Relaxed structures: Ce2GeBr2

In Ce2GeBr2, a fraction x of the Br atoms was replaced by Cl. Every composition used one cell of 15 atoms with 6 of these sites, and the atoms and the lattice relaxed.

Ce6Ge3Br4Cl2 (C2/m), spin-polarized, relaxed in r2SCAN+D3(BJ) (VASP):
{"group": "C2/m", "cell": {"a": 7.358, "b": 12.75, "c": 9.737, "beta": 90.42}, "sites": [["Br", "8j", 0.171, 0.3348, 0.3554], ["Ce", "4i", 0.1615, 0, 0.8273], ["Ce", "8j", 0.1666, 0.335, 0.8259], ["Cl", "4i", 0.1686, 0, 0.3359], ["Ge", "2b", 0, 0.5, 0], ["Ge", "4g", 0, 0.1685, 0]]}
